Relaxed point defects in RuGe (P213)

Each is one defect in a periodic cell, named by the atoms that it adds and removes. Nearby atoms may have rearranged, and its site needn't be the most stable one. Unless it was free, the lattice is the bulk crystal's, which may come from another functional.

One interstitial Ru atom (Ge32Ru33, charge +2, atomic moments summing to 2 μB), relaxed in r2SCAN:
65
Lattice="9.708 0 0 0 9.708 0 0 0 9.708" pbc="T T T"
Ru 1.859 2.967 0.577
Ru 7.943 4.228 0.636
Ru 3.528 4.511 0.576
Ru 7.922 9.099 0.599
Ge 8.938 1.647 0.709
Ru 3.037 9.046 0.662
Ge 4.187 1.546 0.767
Ge 8.872 6.499 0.789
Ge 4.121 6.778 0.951
Ge 0.691 8.796 1.621
Ge 5.723 8.947 1.65
Ge 5.764 4.05 1.731
Ru 6.713 1.79 1.806
Ru 1.785 6.618 1.8
Ru 6.628 6.697 1.797
Ge 0.557 4.3 1.864
Ru 1.851 1.303 2.107
Ru 4.304 0.598 3.028
Ru 9.075 0.61 3.012
Ru 4.246 5.438 3.058
Ge 3.203 3.137 3.194
Ru 8.954 5.63 3.188
Ge 3.192 8.106 3.249
Ge 8.069 3.223 3.257
Ge 8.047 8.082 3.251
Ge 6.517 0.796 4.076
Ge 1.638 5.688 4.071
Ge 6.484 5.68 4.085
Ru 5.46 3.027 4.212
Ru 0.633 3.061 4.183
Ru 5.477 7.902 4.24
Ru 0.631 7.932 4.277
Ge 1.459 0.731 4.377
Ru 3.067 4.236 5.424
Ru 7.861 4.221 5.503
Ru 3.072 9.059 5.506
Ru 7.892 9.085 5.475
Ge 4.061 1.601 5.637
Ge 4.065 6.503 5.62
Ge 8.88 1.666 5.676
Ge 8.883 6.51 5.653
Ge 5.609 4.08 6.409
Ge 0.805 4.152 6.369
Ge 0.772 8.832 6.529
Ge 5.642 8.918 6.492
Ru 1.764 1.814 6.634
Ru 6.625 1.781 6.631
Ru 1.832 6.639 6.673
Ru 6.661 6.667 6.659
Ru 4.257 5.458 7.838
Ru 4.223 0.638 7.917
Ru 9.103 0.558 7.876
Ru 9.132 5.484 7.89
Ge 3.304 3.2 7.95
Ge 7.772 3.389 8.009
Ge 3.253 8.066 8.071
Ge 8.056 8.05 8.072
Ru 0.335 3.004 8.608
Ge 1.657 0.663 8.828
Ge 6.5 0.796 8.883
Ge 1.722 5.624 8.934
Ge 6.456 5.682 8.945
Ru 5.51 3.094 9.098
Ru 0.619 7.853 9.066
Ru 5.501 7.938 9.057

One interstitial Ru atom (Ge32Ru33, charge -2, atomic moments summing to 2 μB), relaxed in r2SCAN:
65
Lattice="9.708 0 0 0 9.708 0 0 0 9.708" pbc="T T T"
Ru 7.852 4.233 0.636
Ru 2.977 4.305 0.634
Ru 3.096 9.032 0.633
Ru 7.854 9.106 0.7
Ge 8.87 1.648 0.842
Ge 4.037 6.529 0.775
Ge 8.881 6.47 0.818
Ge 4.344 1.602 1.178
Ge 5.612 4.087 1.608
Ge 0.755 4.09 1.667
Ge 0.803 8.935 1.673
Ge 5.617 8.859 1.699
Ru 6.65 6.636 1.809
Ru 1.786 6.699 1.81
Ru 6.662 1.826 1.891
Ru 1.806 1.867 1.882
Ru 4.203 5.496 3.019
Ru 9.12 0.66 3.07
Ru 9.075 5.484 3.058
Ge 3.231 8.063 3.218
Ge 8.075 8.09 3.188
Ru 4.303 0.582 3.253
Ge 8.08 3.246 3.251
Ge 3.201 3.271 3.26
Ge 1.651 0.815 4.105
Ge 6.531 0.86 4.137
Ge 6.475 5.616 4.058
Ge 1.604 5.678 4.053
Ru 5.494 7.846 4.218
Ru 0.614 7.911 4.206
Ru 0.618 3.07 4.274
Ru 5.446 3.126 4.285
Ru 7.913 9.068 5.416
Ru 7.921 4.231 5.487
Ru 3.02 4.309 5.471
Ru 3.02 9.032 5.479
Ge 4.074 1.612 5.641
Ge 8.921 1.617 5.633
Ge 3.989 6.565 5.597
Ge 8.946 6.483 5.658
Ge 5.714 8.844 6.422
Ge 0.729 8.947 6.428
Ge 0.76 4.044 6.518
Ge 5.698 4.123 6.525
Ru 1.798 1.753 6.608
Ru 6.662 1.824 6.598
Ru 6.72 6.644 6.638
Ru 1.722 6.711 6.689
Ru 4.358 0.515 7.791
Ge 3.277 3.612 7.796
Ru 4.268 5.705 7.825
Ru 8.881 0.546 7.865
Ru 9.067 5.45 7.934
Ge 8.026 3.207 8.089
Ge 7.999 8.024 8.141
Ge 3.238 8.076 8.059
Ge 1.246 0.508 8.88
Ge 6.503 0.777 8.899
Ge 6.495 5.645 8.898
Ge 1.591 5.684 8.93
Ru 5.533 3.035 9.01
Ru 0.536 3.049 9.15
Ru 0.545 7.892 9.118
Ru 5.531 7.91 9.117
Ru 2.928 1.923 9.203

One interstitial Ru atom (Ge32Ru33, charge -4), relaxed in r2SCAN:
65
Lattice="9.708 0 0 0 9.708 0 0 0 9.708" pbc="T T T"
Ru 7.839 4.229 0.634
Ru 2.969 4.32 0.633
Ru 3.139 9.026 0.599
Ru 7.836 9.117 0.721
Ge 8.856 1.653 0.838
Ge 4.038 6.527 0.767
Ge 8.878 6.468 0.816
Ge 4.34 1.554 1.175
Ge 5.592 4.08 1.6
Ge 0.759 4.091 1.668
Ge 5.595 8.853 1.699
Ge 0.823 8.965 1.659
Ru 6.649 6.627 1.812
Ru 1.793 6.72 1.805
Ru 6.649 1.838 1.906
Ru 1.792 1.881 1.893
Ru 4.189 5.495 3.016
Ru 9.116 0.667 3.068
Ru 9.082 5.483 3.053
Ge 3.243 8.077 3.204
Ge 8.078 8.092 3.179
Ru 4.326 0.598 3.29
Ge 8.089 3.245 3.254
Ge 3.199 3.264 3.276
Ge 1.609 5.684 4.044
Ge 1.657 0.814 4.1
Ge 6.546 0.877 4.149
Ge 6.47 5.606 4.056
Ru 5.493 7.836 4.213
Ru 0.613 7.913 4.201
Ru 0.62 3.059 4.292
Ru 5.441 3.147 4.297
Ru 7.92 9.064 5.41
Ru 7.931 4.236 5.485
Ru 3.011 4.331 5.482
Ru 3.026 9.023 5.466
Ge 4.084 1.61 5.642
Ge 8.931 1.606 5.647
Ge 3.978 6.572 5.589
Ge 8.955 6.48 5.664
Ge 5.72 8.838 6.413
Ge 0.728 8.964 6.429
Ge 0.768 4.025 6.54
Ge 5.706 4.122 6.541
Ru 1.824 1.708 6.602
Ru 6.67 1.823 6.595
Ru 6.725 6.639 6.639
Ru 1.707 6.721 6.692
Ru 4.361 0.498 7.778
Ge 3.296 3.603 7.79
Ru 4.257 5.717 7.812
Ru 8.849 0.533 7.88
Ru 9.067 5.444 7.948
Ge 3.243 8.07 8.047
Ge 8.034 3.195 8.095
Ge 7.985 8.019 8.156
Ge 1.253 0.51 8.841
Ge 6.494 0.771 8.894
Ge 6.488 5.633 8.891
Ge 1.589 5.706 8.935
Ru 5.532 3.031 8.987
Ru 0.518 7.911 9.122
Ru 5.538 7.894 9.107
Ru 2.918 1.936 9.215
Ru 0.532 3.061 9.164

One interstitial Ru atom (Ge32Ru33, charge +1, atomic moments summing to 1 μB), relaxed in r2SCAN:
65
Lattice="9.708 0 0 0 9.708 0 0 0 9.708" pbc="T T T"
Ru 1.863 2.962 0.582
Ru 7.948 4.226 0.637
Ru 3.539 4.528 0.568
Ru 7.926 9.106 0.597
Ge 8.941 1.656 0.711
Ru 3.027 9.045 0.665
Ge 4.177 1.551 0.767
Ge 8.872 6.498 0.795
Ge 4.119 6.783 0.95
Ge 0.688 8.795 1.619
Ge 5.722 8.952 1.643
Ge 5.765 4.05 1.727
Ru 6.712 1.788 1.812
Ru 1.78 6.617 1.803
Ru 6.623 6.701 1.789
Ge 0.561 4.3 1.863
Ru 1.848 1.292 2.12
Ru 4.299 0.596 3.024
Ru 9.072 0.612 3.011
Ru 4.245 5.437 3.061
Ge 3.197 3.141 3.186
Ru 8.952 5.627 3.197
Ge 8.07 3.226 3.254
Ge 3.193 8.103 3.253
Ge 8.048 8.08 3.251
Ge 6.513 0.792 4.076
Ge 1.635 5.688 4.073
Ge 6.483 5.68 4.083
Ru 5.454 3.026 4.207
Ru 0.634 3.064 4.183
Ru 5.482 7.905 4.243
Ru 0.639 7.938 4.278
Ge 1.459 0.729 4.382
Ru 3.068 4.238 5.424
Ru 7.859 4.216 5.503
Ru 3.077 9.053 5.516
Ru 7.891 9.08 5.476
Ge 4.059 1.6 5.636
Ge 4.067 6.503 5.619
Ge 8.878 1.665 5.673
Ge 8.888 6.509 5.652
Ge 5.608 4.074 6.407
Ge 0.807 4.15 6.37
Ge 0.777 8.828 6.533
Ge 5.643 8.919 6.495
Ru 1.765 1.818 6.628
Ru 6.62 1.778 6.621
Ru 1.834 6.632 6.68
Ru 6.663 6.666 6.651
Ru 4.263 5.457 7.835
Ru 4.221 0.644 7.917
Ru 9.106 0.559 7.873
Ru 9.132 5.484 7.89
Ge 3.301 3.201 7.959
Ge 7.773 3.384 8.011
Ge 3.257 8.068 8.073
Ge 8.056 8.051 8.07
Ru 0.326 3.002 8.599
Ge 1.658 0.672 8.831
Ge 6.498 0.797 8.88
Ge 1.719 5.619 8.941
Ge 6.461 5.682 8.943
Ru 5.514 3.094 9.1
Ru 0.614 7.851 9.064
Ru 5.513 7.943 9.052

One interstitial Ru atom (Ge32Ru33, charge -1, atomic moments summing to 1 μB), loosely relaxed in r2SCAN:
65
Lattice="9.708 0 0 0 9.708 0 0 0 9.708" pbc="T T T"
Ru 7.856 4.236 0.635
Ru 2.995 4.3 0.63
Ru 3.079 9.04 0.648
Ru 7.861 9.098 0.701
Ge 8.879 1.645 0.839
Ge 4.04 6.534 0.783
Ge 8.887 6.471 0.821
Ge 4.344 1.619 1.175
Ge 5.621 4.093 1.614
Ge 0.76 4.089 1.666
Ge 0.794 8.926 1.68
Ge 5.625 8.857 1.702
Ru 6.65 6.634 1.81
Ru 1.784 6.69 1.811
Ru 6.667 1.824 1.878
Ru 1.814 1.856 1.883
Ru 4.205 5.494 3.023
Ru 9.117 0.66 3.069
Ru 9.077 5.485 3.059
Ru 4.289 0.578 3.235
Ge 8.078 3.247 3.247
Ge 3.224 8.057 3.225
Ge 8.071 8.09 3.192
Ge 3.205 3.271 3.255
Ge 1.642 0.811 4.11
Ge 6.526 0.854 4.129
Ge 6.476 5.619 4.062
Ge 1.603 5.676 4.057
Ru 0.612 7.911 4.206
Ru 5.49 7.851 4.219
Ru 0.616 3.07 4.267
Ru 5.454 3.121 4.277
Ru 7.912 9.072 5.419
Ru 7.92 4.229 5.49
Ru 3.022 4.3 5.466
Ru 3.019 9.035 5.484
Ge 4.071 1.614 5.639
Ge 8.917 1.622 5.631
Ge 3.991 6.56 5.599
Ge 8.943 6.485 5.655
Ge 5.712 8.844 6.424
Ge 0.726 8.944 6.426
Ge 0.759 4.049 6.51
Ge 5.696 4.126 6.518
Ru 1.789 1.763 6.606
Ru 6.654 1.826 6.601
Ru 6.721 6.645 6.642
Ru 1.724 6.707 6.682
Ru 4.365 0.523 7.799
Ge 3.267 3.613 7.792
Ru 4.266 5.699 7.833
Ru 8.883 0.549 7.864
Ru 9.07 5.453 7.93
Ge 8.021 3.213 8.085
Ge 8.008 8.023 8.14
Ge 3.234 8.081 8.062
Ge 1.238 0.509 8.889
Ge 6.509 0.779 8.907
Ge 1.596 5.674 8.925
Ge 6.496 5.652 8.902
Ru 5.525 3.039 9.02
Ru 0.538 3.053 9.143
Ru 0.566 7.885 9.118
Ru 5.527 7.916 9.123
Ru 2.927 1.918 9.194

One interstitial Ru atom (Ge32Ru33, charge -3, atomic moments summing to 1 μB), loosely relaxed in r2SCAN:
65
Lattice="9.708 0 0 0 9.708 0 0 0 9.708" pbc="T T T"
Ru 7.844 4.234 0.63
Ru 2.984 4.308 0.636
Ru 3.094 9.038 0.628
Ru 7.848 9.111 0.714
Ge 8.867 1.653 0.839
Ge 4.036 6.531 0.774
Ge 8.88 6.468 0.819
Ge 4.343 1.601 1.171
Ge 5.607 4.088 1.603
Ge 0.761 4.086 1.671
Ge 0.8 8.942 1.674
Ge 5.616 8.855 1.7
Ru 6.649 6.628 1.812
Ru 1.785 6.702 1.807
Ru 6.656 1.83 1.897
Ru 1.814 1.864 1.894
Ru 4.195 5.495 3.017
Ru 9.115 0.667 3.07
Ru 9.08 5.481 3.056
Ge 3.234 8.062 3.212
Ge 8.074 8.092 3.184
Ru 4.308 0.582 3.25
Ge 8.085 3.243 3.253
Ge 3.202 3.273 3.271
Ge 1.65 0.81 4.107
Ge 6.536 0.863 4.14
Ge 6.472 5.612 4.058
Ge 1.604 5.681 4.054
Ru 5.492 7.844 4.218
Ru 0.611 7.912 4.202
Ru 0.619 3.063 4.281
Ru 5.449 3.129 4.286
Ru 7.918 9.068 5.411
Ru 7.923 4.232 5.487
Ru 3.019 4.327 5.478
Ru 3.03 9.025 5.467
Ge 4.08 1.61 5.638
Ge 8.93 1.609 5.644
Ge 3.984 6.57 5.594
Ge 8.951 6.481 5.659
Ge 5.72 8.841 6.42
Ge 0.731 8.961 6.429
Ge 0.769 4.027 6.531
Ge 5.698 4.122 6.532
Ru 1.819 1.721 6.594
Ru 6.666 1.824 6.596
Ru 6.724 6.639 6.637
Ru 1.712 6.718 6.691
Ru 4.366 0.512 7.784
Ge 3.283 3.611 7.79
Ru 4.259 5.716 7.82
Ru 8.851 0.529 7.875
Ru 9.069 5.449 7.937
Ge 8.03 3.202 8.091
Ge 3.239 8.079 8.054
Ge 7.995 8.016 8.151
Ge 1.235 0.52 8.861
Ge 6.501 0.777 8.902
Ge 6.488 5.642 8.894
Ge 1.593 5.688 8.932
Ru 5.53 3.034 8.991
Ru 0.545 7.898 9.123
Ru 5.531 7.907 9.12
Ru 2.922 1.929 9.2
Ru 0.533 3.069 9.161

One interstitial Ge atom (Ge33Ru32, charge +2, atomic moments summing to 2.1 μB), relaxed in r2SCAN:
65
Lattice="9.708 0 0 0 9.708 0 0 0 9.708" pbc="T T T"
Ru 7.867 4.283 0.646
Ru 3.083 4.271 0.663
Ru 3.025 9.133 0.658
Ru 7.927 9.147 0.676
Ge 4.049 1.681 0.836
Ge 8.902 6.507 0.829
Ge 8.801 1.778 0.888
Ge 4.149 6.468 0.916
Ge 0.816 4.116 1.684
Ge 5.628 4.096 1.656
Ge 0.746 8.893 1.732
Ge 5.672 8.982 1.695
Ru 6.602 1.863 1.847
Ru 1.827 6.679 1.795
Ru 6.669 6.711 1.849
Ru 1.782 1.866 1.919
Ru 4.234 0.676 3.069
Ru 9.071 0.711 3.081
Ru 4.251 5.499 3.117
Ru 9.082 5.484 3.063
Ge 3.223 8.12 3.184
Ge 8.037 8.149 3.221
Ge 3.239 3.268 3.267
Ge 8.062 3.253 3.255
Ge 1.592 0.849 4.118
Ge 6.469 0.855 4.081
Ge 1.647 5.662 4.051
Ge 6.479 5.688 4.09
Ru 0.592 7.88 4.148
Ru 0.613 3.108 4.299
Ru 5.464 3.083 4.279
Ru 5.43 7.939 4.251
Ru 3.033 9.132 5.413
Ru 7.868 4.224 5.497
Ru 3.041 4.298 5.499
Ru 7.807 9.096 5.474
Ge 8.843 6.421 5.569
Ge 4.074 1.68 5.667
Ge 8.901 1.661 5.67
Ge 4.053 6.518 5.673
Ge 0.322 8.663 6.326
Ge 5.634 4.079 6.51
Ge 0.791 4.173 6.513
Ge 5.611 8.92 6.497
Ru 6.667 1.848 6.677
Ru 1.815 1.95 6.669
Ru 1.816 6.723 6.715
Ru 6.642 6.686 6.656
Ge 2.104 9.493 7.576
Ru 4.311 0.63 7.939
Ru 9.09 0.614 7.911
Ru 9.058 5.554 7.901
Ru 4.242 5.443 7.951
Ge 3.215 3.235 8.144
Ge 8.046 3.292 8.081
Ge 8.024 8.067 8.161
Ge 3.399 7.701 8.354
Ge 6.548 0.843 8.939
Ge 6.495 5.65 8.914
Ge 1.587 5.641 8.974
Ru 5.474 3.054 9.108
Ru 0.557 3.181 9.133
Ru 0.639 7.957 9.126
Ru 5.568 7.928 9.176
Ge 1.313 0.978 9.425

One interstitial Ge atom (Ge33Ru32, charge +4), loosely relaxed in r2SCAN:
65
Lattice="9.708 0 0 0 9.708 0 0 0 9.708" pbc="T T T"
Ru 7.864 4.244 0.647
Ru 3.023 4.329 0.634
Ru 3.005 9.097 0.639
Ru 7.889 9.074 0.665
Ge 8.935 1.602 0.815
Ge 8.898 6.479 0.824
Ge 4.042 6.567 0.823
Ge 4.522 1.344 0.938
Ge 0.757 4.092 1.666
Ge 5.638 4.075 1.66
Ge 0.761 8.921 1.652
Ru 6.727 1.81 1.819
Ru 6.663 6.642 1.827
Ru 1.78 6.697 1.817
Ge 5.694 8.825 1.756
Ru 1.781 1.828 1.914
Ru 4.214 5.5 3.033
Ru 4.239 0.603 3.138
Ru 9.1 0.641 3.078
Ru 9.083 5.483 3.055
Ge 3.249 3.243 3.202
Ge 8.079 3.256 3.239
Ge 8.067 8.087 3.236
Ge 3.186 8.078 3.263
Ge 1.601 0.812 4.147
Ge 6.51 0.835 4.086
Ge 1.605 5.665 4.053
Ge 6.473 5.663 4.067
Ru 5.484 3.091 4.244
Ru 0.598 7.899 4.219
Ru 0.604 3.076 4.273
Ru 5.459 7.902 4.264
Ru 3.044 4.245 5.414
Ru 7.909 4.253 5.474
Ru 3 9.079 5.521
Ru 7.864 9.098 5.474
Ge 4.075 1.594 5.612
Ge 8.868 1.664 5.644
Ge 4.021 6.511 5.622
Ge 8.897 6.49 5.657
Ge 5.722 4.173 6.444
Ge 0.672 8.863 6.404
Ge 0.773 4.088 6.495
Ge 5.635 8.922 6.494
Ru 1.765 6.67 6.649
Ru 1.789 1.844 6.668
Ru 6.615 1.853 6.652
Ru 6.661 6.694 6.674
Ge 3.475 3.39 7.649
Ru 8.994 0.617 7.878
Ru 4.207 0.651 7.931
Ru 9.061 5.464 7.92
Ru 4.259 5.573 7.896
Ge 7.992 3.255 8.089
Ge 3.263 8.037 8.056
Ge 8.047 8.053 8.114
Ge 1.476 0.347 8.631
Ge 6.533 0.777 8.866
Ge 1.609 5.631 8.886
Ge 6.491 5.694 8.948
Ru 0.522 3.064 9.106
Ru 5.465 3.068 9.122
Ru 0.605 7.84 9.09
Ru 5.478 7.949 9.136
Ge 2.683 2.154 9.465

One interstitial Ge atom (Ge33Ru32, charge -2), relaxed in r2SCAN:
65
Lattice="9.708 0 0 0 9.708 0 0 0 9.708" pbc="T T T"
Ru 3.058 9.196 0.531
Ru 7.867 4.224 0.623
Ru 3 4.305 0.576
Ru 7.879 9.102 0.711
Ge 8.889 1.629 0.847
Ge 4.036 6.55 0.769
Ge 8.894 6.457 0.822
Ge 4.434 1.479 1.171
Ge 5.64 4.064 1.615
Ge 0.811 8.918 1.64
Ge 0.774 4.076 1.651
Ge 5.67 8.841 1.741
Ru 6.655 6.616 1.819
Ru 1.806 6.691 1.8
Ru 6.699 1.789 1.914
Ru 1.848 1.852 1.88
Ru 4.214 5.496 2.98
Ru 9.157 0.643 3.07
Ru 9.083 5.48 3.051
Ge 3.222 3.274 3.247
Ge 8.102 3.251 3.239
Ge 3.209 8.056 3.247
Ge 8.085 8.087 3.185
Ru 4.293 0.553 3.282
Ge 6.476 5.614 4.05
Ge 1.605 5.666 4.032
Ge 1.659 0.82 4.125
Ge 6.525 0.87 4.147
Ru 5.479 7.846 4.247
Ru 0.608 7.905 4.189
Ru 0.625 3.051 4.266
Ru 5.457 3.136 4.254
Ru 3.063 4.34 5.437
Ru 7.884 9.079 5.418
Ru 7.939 4.243 5.479
Ru 2.997 9.054 5.526
Ge 4.09 1.621 5.648
Ge 8.887 1.642 5.626
Ge 3.985 6.571 5.61
Ge 8.948 6.474 5.657
Ge 0.685 8.888 6.416
Ge 0.786 4.039 6.494
Ge 5.714 4.162 6.466
Ge 5.673 8.886 6.459
Ru 6.608 1.852 6.628
Ru 1.717 6.679 6.678
Ru 6.716 6.675 6.654
Ru 1.895 1.79 6.771
Ge 3.361 3.606 7.707
Ru 8.855 0.565 7.831
Ru 4.307 5.709 7.845
Ru 4.278 0.576 7.858
Ru 9.065 5.408 7.92
Ge 3.232 8.074 8.042
Ge 8.008 3.198 8.096
Ge 7.986 8.04 8.149
Ge 1.254 0.419 8.761
Ge 6.489 0.763 8.903
Ge 1.577 5.675 8.913
Ge 6.509 5.676 8.925
Ru 0.545 3.006 9.13
Ru 5.362 2.96 9.072
Ru 0.51 7.862 9.072
Ru 5.504 7.954 9.136
Ge 2.809 2.039 9.325

Ru in place of one Ge atom (Ge31Ru33, charge -1, atomic moments summing to 1 μB), relaxed in r2SCAN:
64
Lattice="9.708 0 0 0 9.708 0 0 0 9.708" pbc="T T T"
Ru 7.875 4.236 0.615
Ru 3.069 9.083 0.596
Ru 7.887 9.086 0.628
Ru 3.074 4.252 0.693
Ge 8.894 1.633 0.776
Ge 4.018 1.667 0.842
Ge 4.075 6.525 0.817
Ge 8.892 6.486 0.774
Ge 5.615 4.039 1.65
Ge 0.775 8.919 1.617
Ge 5.633 8.932 1.644
Ru 1.632 1.679 1.669
Ge 0.818 4.049 1.651
Ru 6.681 1.829 1.824
Ru 1.83 6.703 1.819
Ru 6.628 6.665 1.802
Ru 9.104 5.51 3.011
Ru 9.066 0.607 3.075
Ru 4.266 0.695 3.087
Ru 3.102 3.092 3.101
Ru 4.225 5.428 3.103
Ge 8.094 3.258 3.212
Ge 3.221 8.123 3.227
Ge 8.067 8.078 3.211
Ge 1.651 0.845 4.035
Ge 1.653 5.636 4.032
Ge 6.522 0.842 4.079
Ge 6.505 5.692 4.065
Ru 0.659 3.087 4.219
Ru 5.424 3.118 4.229
Ru 0.613 7.902 4.238
Ru 5.451 7.912 4.233
Ru 3.112 4.23 5.409
Ru 7.896 4.24 5.456
Ru 3 9.115 5.483
Ru 7.887 9.092 5.466
Ge 8.92 1.65 5.637
Ge 4.017 1.67 5.62
Ge 8.908 6.493 5.643
Ge 4.063 6.513 5.68
Ge 0.817 4.091 6.5
Ge 5.668 4.08 6.513
Ge 0.775 8.904 6.484
Ge 5.637 8.925 6.479
Ru 6.65 1.822 6.642
Ru 1.801 6.645 6.645
Ru 1.802 1.844 6.685
Ru 6.655 6.674 6.66
Ru 4.226 0.629 7.87
Ru 9.079 0.625 7.884
Ru 4.229 5.465 7.919
Ru 9.074 5.476 7.891
Ge 3.222 3.23 8.107
Ge 8.066 3.229 8.065
Ge 3.217 8.077 8.068
Ge 8.072 8.084 8.076
Ge 1.612 0.79 8.903
Ge 6.469 0.787 8.906
Ge 1.631 5.64 8.914
Ge 6.477 5.661 8.916
Ru 5.475 3.019 9.104
Ru 0.595 3.088 9.064
Ru 0.623 7.894 9.083
Ru 5.476 7.922 9.083

Ge in place of one Ru atom (Ge33Ru31, charge +2), relaxed in r2SCAN:
64
Lattice="9.708 0 0 0 9.708 0 0 0 9.708" pbc="T T T"
Ru 7.905 4.195 0.622
Ru 7.858 9.047 0.62
Ge 8.71 1.616 0.66
Ru 3.095 4.202 0.682
Ru 2.935 9.221 0.688
Ge 4.102 6.46 0.812
Ge 8.888 6.452 0.762
Ge 4.128 1.699 0.868
Ge 1.5 1.556 1.56
Ge 0.66 8.724 1.631
Ge 5.674 4.083 1.658
Ge 0.861 4.156 1.666
Ge 5.6 8.91 1.677
Ru 6.634 1.817 1.841
Ru 1.864 6.653 1.798
Ru 6.672 6.664 1.819
Ru 9.17 0.656 2.949
Ru 9.107 5.479 3.04
Ru 4.213 0.692 3.106
Ru 4.267 5.477 3.069
Ge 3.225 3.202 3.199
Ge 8.101 3.223 3.228
Ge 3.244 8.104 3.225
Ge 8.057 8.119 3.226
Ge 1.673 0.826 4.139
Ge 6.478 0.813 4.09
Ge 1.664 5.678 4.069
Ge 6.504 5.656 4.08
Ru 0.695 3.068 4.181
Ru 0.631 7.917 4.206
Ru 5.481 7.905 4.242
Ru 5.496 3.068 4.273
Ru 3.051 4.248 5.472
Ru 7.916 4.22 5.479
Ru 3.038 9.088 5.491
Ru 7.898 9.115 5.466
Ge 8.913 1.666 5.615
Ge 8.922 6.484 5.641
Ge 4.079 1.653 5.67
Ge 4.08 6.483 5.652
Ge 0.802 4.082 6.454
Ge 5.667 4.076 6.499
Ge 0.758 8.886 6.458
Ge 5.643 8.913 6.498
Ru 1.807 1.852 6.632
Ru 6.667 1.824 6.676
Ru 1.83 6.675 6.652
Ru 6.673 6.674 6.67
Ru 4.198 0.627 7.908
Ru 9.065 0.62 7.876
Ru 4.244 5.471 7.9
Ru 9.132 5.459 7.898
Ge 3.227 3.226 8.099
Ge 8.134 3.222 8.058
Ge 3.214 8.068 8.132
Ge 8.077 8.068 8.071
Ge 1.628 0.678 8.723
Ge 6.446 0.764 8.889
Ge 1.683 5.613 8.894
Ge 6.492 5.645 8.915
Ru 5.49 3.046 9.103
Ru 0.634 7.873 9.064
Ru 5.454 7.906 9.126
Ru 0.675 2.948 9.212

One Ru vacancy (Ge64Ru63, charge -2), relaxed in r2SCAN:
127
Lattice="9.708 9.708 0 9.708 0 -9.708 0 9.708 -9.708" pbc="T T T"
Ge 10.517 8.938 -17.807
Ge 15.357 13.756 -17.766
Ru 16.366 16.369 -17.6
Ru 9.105 10.298 -16.399
Ru 13.953 15.18 -16.362
Ge 12.87 12.871 -16.252
Ge 17.782 17.794 -16.187
Ge 11.419 10.575 -15.537
Ge 6.491 10.495 -15.352
Ge 11.358 15.357 -15.366
Ge 16.19 15.356 -15.353
Ru 10.323 7.886 -15.187
Ru 10.383 12.767 -15.218
Ru 15.178 12.755 -15.175
Ru 15.178 17.602 -15.18
Ru 12.728 9.113 -13.968
Ru 7.885 9.089 -13.92
Ru 12.753 13.944 -13.946
Ru 17.601 13.94 -13.947
Ge 8.907 6.489 -13.77
Ge 8.928 11.334 -13.8
Ge 13.755 11.352 -13.765
Ge 13.767 16.184 -13.767
Ge 10.501 8.935 -12.963
Ge 10.496 4.063 -12.928
Ge 5.646 8.907 -12.924
Ge 15.343 8.907 -12.94
Ge 10.499 13.773 -12.95
Ge 15.355 13.768 -12.935
Ru 6.657 6.661 -12.751
Ru 11.504 11.531 -12.76
Ru 11.514 16.372 -12.754
Ru 11.515 6.675 -12.748
Ru 6.661 11.521 -12.738
Ru 16.364 11.522 -12.749
Ru 9.097 5.496 -11.528
Ru 4.234 10.323 -11.526
Ru 9.095 10.329 -11.521
Ru 13.945 10.327 -11.521
Ru 9.093 15.174 -11.523
Ru 13.948 15.179 -11.516
Ge 8.078 8.081 -11.336
Ge 12.923 8.079 -11.339
Ge 8.076 12.924 -11.337
Ge 12.925 12.932 -11.34
Ge 17.793 12.936 -11.342
Ge 12.934 17.783 -11.331
Ge 6.494 5.645 -10.507
Ge 11.339 5.61 -10.484
Ge 1.612 10.518 -10.471
Ge 6.456 10.501 -10.48
Ge 11.337 10.5 -10.514
Ge 16.196 10.503 -10.505
Ge 6.474 15.342 -10.507
Ge 11.338 15.352 -10.509
Ru 10.298 3.017 -10.311
Ru 5.494 7.885 -10.323
Ru 10.327 7.886 -10.326
Ru 15.172 7.883 -10.328
Ru 5.45 12.728 -10.298
Ru 10.324 12.744 -10.323
Ru 15.175 12.741 -10.324
Ru 10.314 17.589 -10.334
Ru 7.882 4.222 -9.094
Ru 3.016 9.095 -9.12
Ru 7.889 9.086 -9.088
Ru 12.742 9.088 -9.092
Ru 17.591 9.079 -9.103
Ru 7.888 13.936 -9.092
Ru 12.745 13.939 -9.091
Ru 12.769 4.195 -9.027
Ge 8.935 1.607 -8.9
Ge 8.933 6.448 -8.911
Ge 4.062 6.483 -8.917
Ge 13.772 6.464 -8.91
Ge 8.9 11.331 -8.916
Ge 13.763 11.331 -8.911
Ge 8.906 16.193 -8.909
Ge 3.878 11.412 -8.84
Ge 5.651 4.048 -8.074
Ge 5.613 8.929 -8.078
Ge 10.498 8.899 -8.081
Ge 15.353 8.905 -8.08
Ge 10.501 13.764 -8.08
Ge 10.576 3.876 -7.996
Ru 6.666 1.801 -7.892
Ru 1.81 6.673 -7.906
Ru 6.669 6.665 -7.893
Ru 11.525 6.655 -7.902
Ru 6.65 11.512 -7.883
Ru 11.513 11.519 -7.896
Ru 9.122 5.45 -6.681
Ru 4.244 5.47 -6.669
Ru 9.096 10.324 -6.667
Ru 13.949 10.326 -6.665
Ru 9.095 15.176 -6.669
Ru 4.204 10.385 -6.644
Ge 8.106 3.201 -6.49
Ge 3.218 8.108 -6.508
Ge 8.077 8.077 -6.491
Ge 12.93 8.077 -6.489
Ge 8.075 12.927 -6.485
Ge 12.931 12.932 -6.484
Ge 6.49 5.644 -5.653
Ge 1.633 5.653 -5.658
Ge 11.337 10.502 -5.65
Ge 6.469 10.502 -5.641
Ru 5.47 3.031 -5.467
Ru 5.463 7.891 -5.482
Ru 10.325 7.889 -5.475
Ru 10.325 12.745 -5.471
Ru 3.031 4.235 -4.24
Ru 7.891 4.219 -4.243
Ru 7.886 9.083 -4.243
Ru 12.74 9.087 -4.24
Ge 4.047 1.628 -4.052
Ge 4.049 6.484 -4.063
Ge 8.907 6.47 -4.069
Ge 8.904 11.331 -4.061
Ge 5.643 4.05 -3.22
Ge 10.503 8.907 -3.22
Ru 1.793 1.816 -3.031
Ru 6.654 6.658 -3.046
Ru 4.227 5.462 -1.815
Ru 9.088 10.313 -1.82
Ge 3.2 3.219 -1.598
Ge 8.069 8.068 -1.638
